Relaxed structures: Pna21 BeSiN2(010) on Fm-3m ZrO2(110)

3 cells of BeSiN2(010) on 4 of ZrO2(110), with [100] along [001]; the film is strained by +2.5% and +2.2% in the plane and −0.7% along its normal. The learned potential PET-MAD placed the film on the substrate, for up to three pairs of terminations. DFT then relaxed up to 6 Å on each side of the interface, with the rest of the substrate held and the rest of the film rigid, and the same atoms of each slab alone.

The interface (36 Be, 72 N, 88 O, 36 Si and 44 Zr atoms), relaxed in r2SCAN+rVV10:
276
Lattice="0 5.0807 0 -14.3704 0 0 0 0 50.4" pbc="T T F"
O -12.574 1.227 7.445
O -8.981 1.227 7.445
O -5.389 1.227 7.445
O -1.796 1.227 7.445
O -12.575 3.863 7.444
O -8.982 3.863 7.444
O -5.389 3.863 7.444
O -1.797 3.863 7.444
Zr -10.777 5.079 7.708
Zr -7.184 5.079 7.708
Zr -3.592 5.079 7.708
Zr 0.001 5.079 7.708
Zr -12.572 2.539 9.099
Zr -8.98 2.539 9.099
Zr -5.387 2.539 9.099
Zr -1.795 2.539 9.099
O -10.777 1.272 9.281
O -7.184 1.272 9.281
O -3.592 1.272 9.281
O 0.001 1.272 9.281
O -14.369 3.796 9.28
O -10.776 3.796 9.28
O -7.184 3.796 9.28
O -3.591 3.796 9.28
Zr -10.778 0 11.149
Zr -7.186 0 11.149
Zr -3.593 0 11.149
Zr 0 0 11.149
O -12.573 1.271 11.075
O -8.981 1.271 11.075
O -5.388 1.271 11.075
O -1.795 1.271 11.075
O -12.574 3.819 11.075
O -8.981 3.819 11.075
O -5.389 3.819 11.075
O -1.796 3.819 11.075
O -10.778 1.27 12.864
O -7.185 1.27 12.864
O -3.593 1.27 12.864
O 0 1.27 12.864
Zr -12.574 2.54 12.864
Zr -8.982 2.54 12.864
Zr -5.389 2.54 12.864
Zr -1.796 2.54 12.864
O -10.778 3.811 12.864
O -7.185 3.811 12.864
O -3.593 3.811 12.864
O 0 3.811 12.864
Zr -10.778 0 14.66
Zr -7.185 0 14.66
Zr -3.593 0 14.66
Zr 0 0 14.66
O -12.574 1.27 14.66
O -8.982 1.27 14.66
O -5.389 1.27 14.66
O -1.796 1.27 14.66
O -12.574 3.811 14.66
O -8.982 3.811 14.66
O -5.389 3.811 14.66
O -1.796 3.811 14.66
O -10.778 1.27 16.456
O -7.185 1.27 16.456
O -3.593 1.27 16.456
O 0 1.27 16.456
Zr -12.574 2.54 16.456
Zr -8.982 2.54 16.456
Zr -5.389 2.54 16.456
Zr -1.796 2.54 16.456
O -10.778 3.811 16.456
O -7.185 3.811 16.456
O -3.593 3.811 16.456
O 0 3.811 16.456
Zr -10.778 0 18.253
Zr -7.185 0 18.253
Zr -3.593 0 18.253
Zr 0 0 18.253
O -12.574 1.27 18.253
O -8.982 1.27 18.253
O -5.389 1.27 18.253
O -1.796 1.27 18.253
O -12.574 3.811 18.253
O -8.982 3.811 18.253
O -5.389 3.811 18.253
O -1.796 3.811 18.253
O -10.778 1.27 20.049
O -7.185 1.27 20.049
O -3.593 1.27 20.049
O 0 1.27 20.049
Zr -12.574 2.54 20.049
Zr -8.982 2.54 20.049
Zr -5.389 2.54 20.049
Zr -1.796 2.54 20.049
O -10.778 3.811 20.049
O -7.185 3.811 20.049
O -3.593 3.811 20.049
O 0 3.811 20.049
Zr -7.146 0.033 21.821
O -9.107 1.346 21.786
O -1.669 1.481 21.828
O -12.668 3.889 21.754
O -8.824 3.887 21.85
O -5.384 3.988 21.829
Zr -10.765 5.012 21.81
Zr -0.039 0.023 21.856
Zr -3.632 0.052 21.854
O -5.431 1.446 21.932
O -12.515 1.294 21.956
O -1.841 3.978 21.976
O -10.76 3.355 23.018
O -3.385 1.152 23.546
Zr -8.955 2.523 23.548
O -7.564 0.934 23.636
Zr -12.511 2.583 23.604
O -14.284 3.657 23.603
Zr -1.839 2.605 23.722
O -0.088 1.177 23.829
Zr -5.33 2.442 23.816
O -7.124 3.531 23.804
O -3.677 3.686 23.753
O -10.578 1.149 24.093
O -12.239 4.262 24.836
O -5.45 0.943 25.037
O -9.446 3.903 25.24
O -1.606 4.186 25.265
Zr -14.095 4.936 25.33
Zr -7.163 4.865 25.437
Zr -3.628 4.902 25.496
O -5.428 3.746 25.738
Zr -10.811 0.262 25.841
O -12.721 1.564 25.822
O -2.842 1.683 25.851
O -8.271 1.538 26.086
Be -9.287 3.012 26.551
N -10.629 2.076 27.235
Si -12.391 2.352 27.308
N -7.944 3.79 27.275
N -13.056 3.946 27.303
Si -2.657 2.303 27.377
Be -5.097 3.535 27.387
N -3.384 3.856 27.373
N -5.77 1.99 27.499
Si -7.424 2.177 27.48
N -0.935 2.219 27.487
Be -0.249 3.671 27.761
Si -9.963 1.326 28.744
N -3.335 1.32 28.702
N -12.957 1.396 28.676
Be -7.541 4.651 28.722
Be -2.784 4.715 28.737
Be -12.362 4.785 28.73
N -10.6 4.81 28.74
Si -5.111 1.2 28.815
N -8.196 1.31 28.764
Si -0.35 1.317 28.807
N -5.708 4.635 28.783
N -0.935 4.739 28.827
N -10.536 2.238 30.114
Si -9.959 3.894 30.105
Be -7.564 2.127 30.201
N -5.697 2.118 30.216
Be -12.329 2.193 30.161
Be -2.754 2.15 30.187
N -0.915 2.182 30.224
Si -5.147 3.783 30.198
N -12.967 3.9 30.201
N -8.184 3.865 30.175
N -3.369 3.856 30.213
Si -0.36 3.846 30.253
N -12.903 1.294 31.612
Be -9.95 1.33 31.595
N -8.128 1.277 31.627
Be -5.162 1.29 31.627
N -3.326 1.276 31.624
Be -0.363 1.319 31.636
Si -12.323 4.716 31.604
N -10.558 4.697 31.559
Si -7.555 4.692 31.588
N -5.779 4.651 31.587
Si -2.763 4.702 31.609
N -0.987 4.693 31.618
N -10.565 2.138 33.046
N -5.774 2.138 33.046
N -0.984 2.138 33.046
Si -12.337 2.161 33.026
Si -7.547 2.161 33.026
Si -2.757 2.161 33.026
N -12.906 3.822 33.006
N -8.116 3.822 33.006
N -3.326 3.822 33.006
Be -9.951 3.859 33.022
Be -5.161 3.859 33.022
Be -0.371 3.859 33.022
N -12.958 1.329 34.436
N -8.168 1.329 34.436
N -3.378 1.329 34.436
Be -12.346 4.687 34.448
Be -7.556 4.687 34.448
Be -2.766 4.687 34.448
Si -9.94 1.3 34.451
Si -5.15 1.3 34.451
Si -0.36 1.3 34.451
N -10.509 4.721 34.468
N -5.718 4.721 34.468
N -0.928 4.721 34.468
Be -12.345 2.148 35.879
Be -7.555 2.148 35.879
Be -2.765 2.148 35.879
N -10.508 2.182 35.855
N -5.718 2.182 35.855
N -0.928 2.182 35.855
Si -9.939 3.843 35.871
Si -5.149 3.843 35.871
Si -0.359 3.843 35.871
N -12.957 3.872 35.892
N -8.166 3.872 35.892
N -3.376 3.872 35.892
N -12.904 1.278 37.32
Be -9.951 1.316 37.302
N -8.114 1.278 37.32
Be -5.161 1.316 37.302
N -3.324 1.278 37.32
Be -0.371 1.316 37.302
Si -12.336 4.701 37.301
N -10.566 4.676 37.276
Si -7.545 4.701 37.301
N -5.776 4.676 37.276
Si -2.755 4.701 37.301
N -0.986 4.676 37.276
N -10.567 2.138 38.741
N -5.777 2.138 38.741
N -0.986 2.138 38.741
Si -12.337 2.161 38.724
Si -7.547 2.161 38.724
Si -2.757 2.161 38.724
N -12.906 3.822 38.704
N -8.116 3.822 38.704
N -3.326 3.822 38.704
Be -9.951 3.859 38.72
Be -5.161 3.859 38.72
Be -0.371 3.859 38.72
N -12.965 1.326 40.115
Si -9.944 1.302 40.136
N -8.175 1.326 40.115
Si -5.154 1.302 40.136
N -3.385 1.326 40.115
Si -0.364 1.302 40.136
Be -12.343 4.693 40.092
Be -7.553 4.693 40.092
Be -2.763 4.693 40.092
N -10.508 4.714 40.152
N -5.718 4.714 40.152
N -0.928 4.714 40.152
N -10.526 2.186 41.562
N -5.736 2.186 41.562
N -0.945 2.186 41.562
N -12.975 3.849 41.618
Si -9.955 3.837 41.595
N -8.184 3.849 41.618
Si -5.165 3.837 41.595
N -3.394 3.849 41.618
Si -0.375 3.837 41.595
Be -12.368 2.189 41.656
Be -7.578 2.189 41.656
Be -2.788 2.189 41.656
Si -12.258 4.966 42.709
Si -7.468 4.966 42.709
Si -2.678 4.966 42.709
Be -9.821 1.165 42.769
Be -5.031 1.165 42.769
Be -0.24 1.165 42.769
N -10.611 4.767 42.895
N -5.821 4.767 42.895
N -1.031 4.767 42.895
N -13.03 1.299 42.958
N -8.24 1.299 42.958
N -3.45 1.299 42.958

The strained slab of Pna21 BeSiN2(010) alone (36 Be, 72 N and 36 Si atoms), relaxed in r2SCAN+rVV10:
144
Lattice="0 5.0807 0 -14.3704 0 0 0 0 28.8" pbc="T T F"
N -13.03 3.824 6.591
N -8.24 3.824 6.592
N -3.45 3.824 6.592
N -10.613 2.214 6.657
N -5.823 2.214 6.657
N -1.033 2.214 6.657
Si -12.26 2.407 6.833
Si -7.47 2.407 6.834
Si -2.68 2.407 6.834
Be -9.822 3.701 6.772
Be -5.032 3.701 6.772
Be -0.242 3.701 6.772
N -12.975 1.291 7.935
N -8.185 1.291 7.935
N -3.395 1.291 7.935
Be -12.367 4.716 7.899
Be -7.576 4.716 7.9
Be -2.786 4.716 7.9
Si -9.96 1.286 7.957
Si -5.17 1.286 7.957
Si -0.38 1.286 7.957
N -10.531 4.714 7.995
N -5.74 4.714 7.995
N -0.95 4.714 7.995
N -10.512 2.162 9.405
N -5.722 2.162 9.405
N -0.931 2.162 9.405
Si -9.946 3.832 9.42
Si -5.155 3.832 9.42
Si -0.365 3.832 9.42
N -12.964 3.853 9.442
N -8.174 3.853 9.442
N -3.384 3.853 9.442
Be -12.346 2.144 9.453
Be -7.556 2.144 9.453
Be -2.765 2.145 9.453
Be -9.957 1.304 10.839
Be -5.166 1.304 10.84
Be -0.376 1.304 10.839
Si -12.34 4.689 10.834
N -10.568 4.669 10.821
Si -7.55 4.689 10.835
N -5.777 4.669 10.821
Si -2.76 4.689 10.835
N -0.987 4.669 10.821
N -12.914 1.269 10.857
N -8.124 1.269 10.858
N -3.334 1.269 10.858
N -12.908 3.811 12.241
N -8.118 3.811 12.241
N -3.328 3.811 12.241
N -10.567 2.127 12.282
N -5.777 2.127 12.282
N -0.987 2.127 12.282
Si -12.34 2.15 12.262
Si -7.55 2.15 12.262
Si -2.759 2.15 12.262
Be -9.954 3.848 12.258
Be -5.164 3.848 12.258
Be -0.373 3.848 12.258
N -12.96 1.318 13.672
Si -9.943 1.289 13.687
N -8.17 1.318 13.672
Si -5.152 1.289 13.687
N -3.38 1.318 13.672
Si -0.362 1.289 13.687
Be -12.348 4.676 13.684
N -10.511 4.71 13.703
Be -7.558 4.676 13.684
N -5.721 4.71 13.703
Be -2.768 4.676 13.684
N -0.931 4.71 13.703
Be -12.348 2.137 15.115
Be -7.558 2.137 15.115
Be -2.768 2.137 15.115
N -10.511 2.171 15.091
N -5.721 2.171 15.091
N -0.93 2.171 15.091
Si -9.942 3.832 15.107
Si -5.152 3.832 15.107
Si -0.361 3.832 15.107
N -12.959 3.861 15.128
N -8.169 3.861 15.128
N -3.379 3.861 15.128
Be -9.953 1.305 16.538
Be -5.163 1.305 16.538
Be -0.373 1.305 16.538
Si -12.338 4.69 16.536
N -10.568 4.665 16.512
Si -7.548 4.69 16.536
N -5.778 4.665 16.512
Si -2.758 4.69 16.536
N -0.988 4.665 16.512
N -12.906 1.267 16.556
N -8.116 1.267 16.556
N -3.326 1.267 16.556
N -12.908 3.811 17.939
N -8.118 3.811 17.939
N -3.328 3.811 17.939
N -10.569 2.127 17.977
N -5.779 2.127 17.977
N -0.989 2.127 17.977
Si -12.34 2.15 17.96
Si -7.55 2.15 17.96
Si -2.759 2.15 17.96
Be -9.954 3.848 17.956
Be -5.164 3.848 17.956
Be -0.373 3.848 17.956
Be -12.345 4.682 19.327
Be -7.555 4.682 19.327
Be -2.765 4.682 19.327
N -12.968 1.315 19.351
Si -9.946 1.291 19.372
N -8.178 1.315 19.351
Si -5.156 1.291 19.372
N -3.388 1.315 19.351
Si -0.366 1.291 19.372
N -10.511 4.703 19.388
N -5.721 4.703 19.388
N -0.931 4.703 19.388
N -10.528 2.175 20.798
N -5.738 2.175 20.798
N -0.948 2.175 20.798
Si -9.957 3.826 20.831
Si -5.167 3.826 20.831
Si -0.377 3.826 20.831
Be -12.371 2.178 20.892
Be -7.58 2.178 20.892
Be -2.79 2.178 20.892
N -12.977 3.837 20.853
N -8.187 3.837 20.853
N -3.397 3.837 20.853
Si -12.26 4.955 21.945
Si -7.47 4.955 21.945
Si -2.68 4.955 21.945
Be -9.823 1.154 22.005
Be -5.033 1.154 22.005
Be -0.243 1.154 22.005
N -10.614 4.756 22.131
N -5.823 4.756 22.131
N -1.033 4.756 22.131
N -13.033 1.288 22.194
N -8.243 1.288 22.194
N -3.453 1.288 22.194

The strained slab of Pna21 BeSiN2(010) alone (36 Be, 72 N and 36 Si atoms), relaxed in r2SCAN+rVV10:
144
Lattice="0 5.0807 0 -14.3704 0 0 0 0 28.8" pbc="T T F"
N -9.647 3.265 6.595
N -4.857 3.265 6.595
N -0.067 3.265 6.595
N -12.076 1.678 6.652
N -7.285 1.678 6.652
N -2.496 1.678 6.652
Be -13.711 1.829 6.789
Be -8.92 1.829 6.789
Be -4.13 1.829 6.789
Si -11.257 3.135 6.802
Si -6.467 3.136 6.802
Si -1.677 3.135 6.802
Be -13.815 4.171 7.876
N -12.014 4.194 7.921
Be -9.025 4.171 7.876
N -7.223 4.195 7.921
Be -4.235 4.171 7.876
N -2.433 4.195 7.921
Si -11.416 0.748 7.956
Si -6.625 0.748 7.956
Si -1.835 0.748 7.956
N -9.64 0.775 7.988
N -4.85 0.775 7.988
N -0.06 0.775 7.988
Si -13.808 1.592 9.425
N -12.028 1.557 9.409
Si -9.017 1.592 9.425
N -7.237 1.557 9.409
Si -4.227 1.592 9.425
N -2.448 1.557 9.409
N -9.597 3.249 9.445
N -4.807 3.249 9.444
N -0.017 3.249 9.445
Be -11.41 3.266 9.456
Be -6.62 3.266 9.455
Be -1.83 3.266 9.455
Be -11.419 0.739 10.834
N -9.59 0.705 10.82
Be -6.628 0.739 10.834
N -4.8 0.705 10.82
Be -1.839 0.739 10.834
N -0.01 0.705 10.82
Si -13.809 4.126 10.835
Si -9.019 4.126 10.835
Si -4.229 4.126 10.835
N -12.033 4.102 10.853
N -7.243 4.102 10.852
N -2.453 4.102 10.852
N -9.638 3.297 12.246
N -4.848 3.297 12.246
N -0.058 3.297 12.246
Be -13.816 1.575 12.258
N -11.979 1.609 12.278
Be -9.026 1.575 12.258
N -7.189 1.609 12.278
Be -4.236 1.575 12.258
N -2.398 1.609 12.278
Si -11.41 3.269 12.261
Si -6.62 3.269 12.261
Si -1.83 3.269 12.261
Si -11.409 0.731 13.681
Si -6.619 0.731 13.681
Si -1.829 0.731 13.681
N -9.637 0.759 13.703
N -4.846 0.759 13.703
N -0.056 0.759 13.703
Be -13.816 4.116 13.689
Be -9.025 4.116 13.689
Be -4.235 4.116 13.689
N -11.978 4.15 13.665
N -7.188 4.15 13.665
N -2.398 4.15 13.665
Si -13.806 1.588 15.111
N -12.036 1.564 15.086
Si -9.015 1.588 15.111
N -7.246 1.564 15.086
Si -4.225 1.588 15.111
N -2.456 1.564 15.086
N -9.584 3.247 15.13
N -4.794 3.247 15.13
N -0.004 3.247 15.13
Be -11.421 3.284 15.112
Be -6.631 3.284 15.112
Be -1.841 3.284 15.112
Be -11.421 0.746 16.53
N -9.586 0.71 16.514
Be -6.631 0.746 16.53
N -4.796 0.71 16.514
Be -1.841 0.746 16.53
N -0.005 0.71 16.514
Si -13.807 4.13 16.534
Si -9.017 4.13 16.534
Si -4.227 4.13 16.534
N -12.035 4.106 16.554
N -7.245 4.106 16.554
N -2.454 4.106 16.554
N -9.638 3.297 17.944
N -4.848 3.297 17.944
N -0.058 3.297 17.944
Be -13.816 1.575 17.956
N -11.982 1.613 17.973
Be -9.026 1.575 17.956
N -7.192 1.613 17.973
Be -4.236 1.575 17.956
N -2.402 1.613 17.973
Si -11.41 3.269 17.959
Si -6.62 3.269 17.959
Si -1.83 3.269 17.959
Be -13.803 4.128 19.327
N -11.991 4.149 19.348
Be -9.013 4.128 19.327
N -7.201 4.149 19.348
Be -4.223 4.128 19.327
N -2.411 4.149 19.348
Si -11.413 0.725 19.363
Si -6.623 0.725 19.363
Si -1.832 0.725 19.363
N -9.636 0.764 19.384
N -4.845 0.764 19.384
N -0.055 0.764 19.384
N -12.037 1.541 20.8
N -7.247 1.541 20.8
N -2.457 1.541 20.8
Si -13.81 1.579 20.829
Si -9.02 1.579 20.829
Si -4.229 1.579 20.829
Be -11.419 3.238 20.908
N -9.616 3.211 20.868
Be -6.629 3.238 20.908
N -4.826 3.211 20.868
Be -1.839 3.238 20.908
N -0.035 3.211 20.868
Be -11.313 0.489 21.99
Be -6.523 0.489 21.99
Be -1.732 0.489 21.99
Si -13.649 4.279 21.971
Si -8.859 4.279 21.971
Si -4.069 4.279 21.971
N -9.684 0.65 22.132
N -4.894 0.65 22.132
N -0.104 0.65 22.132
N -12.041 4.14 22.194
N -7.25 4.14 22.194
N -2.46 4.14 22.194
